Relaxed structures: I4/mmm NbGa3(001) on I41/amd TiO2(112)

2 cells of NbGa3(001) on 1 of TiO2(112), with [1-10] along [1-10]; the film is strained by +2.2% and +0.2% in the plane and −0.5% along its normal. The learned potential PET-MAD placed the film on the substrate, for up to three pairs of terminations. DFT then relaxed up to 6 Å on each side of the interface, with the rest of the substrate held and the rest of the film rigid, and the same atoms of each slab alone.

The strained slab of I4/mmm NbGa3(001) alone (18 Ga and 6 Nb atoms), relaxed in r2SCAN+rVV10:
24
Lattice="5.3533 0 0 0 5.4594 0 0 0 25.6" pbc="T T F"
Ga 0.662 1.456 7.269
Ga 3.339 4.185 7.26
Nb 3.339 1.456 7.718
Nb 0.662 4.186 7.717
Ga 1.999 0.092 9.752
Ga 4.675 0.09 9.752
Ga 2.003 2.825 9.752
Ga 4.677 2.822 9.752
Ga 3.338 1.456 11.896
Ga 0.661 4.186 11.894
Nb 0.661 1.456 12.001
Nb 3.338 4.186 12.002
Ga 1.999 0.092 14.158
Ga 4.678 0.092 14.156
Ga 2.001 2.822 14.156
Ga 4.676 2.822 14.158
Nb 3.337 1.455 16.254
Nb 0.66 4.185 16.254
Ga 0.66 1.458 16.369
Ga 3.337 4.187 16.369
Ga 1.999 0.089 18.521
Ga 4.673 0.097 18.533
Ga 1.997 2.827 18.533
Ga 4.675 2.819 18.521

The interface (18 Ga, 6 Nb, 32 O and 16 Ti atoms), relaxed in r2SCAN+rVV10:
72
Lattice="5.3533 0 0 0 5.4594 0 0 0 44.8" pbc="T T F"
O 5.276 2.22 6.812
O 4.09 4.95 6.814
Ti 4.228 1.005 7.799
Ti 5.136 3.733 7.799
O 0.067 0.151 8.793
O 3.947 2.88 8.794
O 2.679 0.786 9.054
O 1.334 3.515 9.056
Ti 2.595 2.453 10.082
Ti 1.419 5.182 10.078
O 1.326 1.464 11.047
O 2.688 4.193 11.049
O 3.99 2.121 11.432
O 0.023 4.851 11.43
Ti 0 1.102 12.393
Ti 4.015 3.832 12.393
O 4.015 0.102 13.366
O 0 2.831 13.366
O 1.338 0.79 13.753
O 2.677 3.52 13.753
Ti 1.338 2.519 14.726
Ti 2.677 5.249 14.726
O 2.677 1.519 15.699
O 1.338 4.249 15.699
O 0 2.208 16.086
O 4.015 4.937 16.086
Ti 4.015 1.207 17.059
Ti 0 3.937 17.059
O 0 0.207 18.032
O 4.015 2.937 18.032
O 2.677 0.895 18.419
O 1.338 3.625 18.419
Ti 2.677 2.625 19.392
Ti 1.338 5.354 19.392
O 1.302 1.632 20.369
O 2.716 4.36 20.36
O 3.984 2.261 20.802
O 0.027 4.996 20.802
Ti 5.335 1.283 21.694
Ti 4.028 4.003 21.705
O 4.13 0.195 22.85
O 5.239 2.93 22.863
O 1.406 0.973 22.996
O 2.57 3.705 22.969
Ti 2.622 0.055 23.947
Ti 1.394 2.773 23.991
O 2.526 1.604 25.071
O 1.656 4.326 25.136
Ga 4.996 1.928 26.743
Ga 4.718 4.701 26.845
Ga 2.287 1.663 26.989
Ga 2.154 4.431 26.995
Nb 0.886 0.337 28.959
Ga 0.801 3.068 29.041
Nb 3.498 3.069 28.956
Ga 3.579 0.348 29.167
Ga 2.189 1.74 31.204
Ga 4.872 1.718 31.212
Ga 4.876 4.434 31.214
Ga 2.184 4.456 31.204
Nb 3.529 0.354 33.312
Nb 0.852 3.083 33.312
Ga 0.852 0.355 33.446
Ga 3.529 3.084 33.446
Ga 2.192 1.718 35.555
Ga 4.868 1.719 35.553
Ga 2.192 4.449 35.553
Ga 4.869 4.447 35.555
Nb 0.852 0.352 37.583
Nb 3.529 3.082 37.583
Ga 3.532 0.345 38.1
Ga 0.856 3.075 38.1

The strained slab of I4/mmm NbGa3(001) alone (18 Ga and 6 Nb atoms), relaxed in r2SCAN+rVV10:
24
Lattice="5.3533 0 0 0 5.4594 0 0 0 25.6" pbc="T T F"
Ga 2.168 1.75 7.167
Ga 4.845 1.751 7.165
Ga 2.17 4.48 7.195
Ga 4.846 4.48 7.167
Ga 3.512 0.39 9.319
Ga 0.826 3.111 9.319
Nb 0.834 0.383 9.411
Nb 3.504 3.118 9.411
Ga 2.169 1.75 11.578
Ga 4.846 1.75 11.579
Ga 2.169 4.48 11.58
Ga 4.846 4.48 11.578
Nb 3.507 0.385 13.715
Nb 0.831 3.115 13.715
Ga 0.83 0.386 13.848
Ga 3.507 3.116 13.848
Ga 2.17 1.749 15.957
Ga 4.846 1.75 15.955
Ga 2.17 4.48 15.955
Ga 4.847 4.479 15.957
Nb 0.831 0.383 17.985
Nb 3.507 3.113 17.985
Ga 3.51 0.377 18.502
Ga 0.834 3.106 18.502
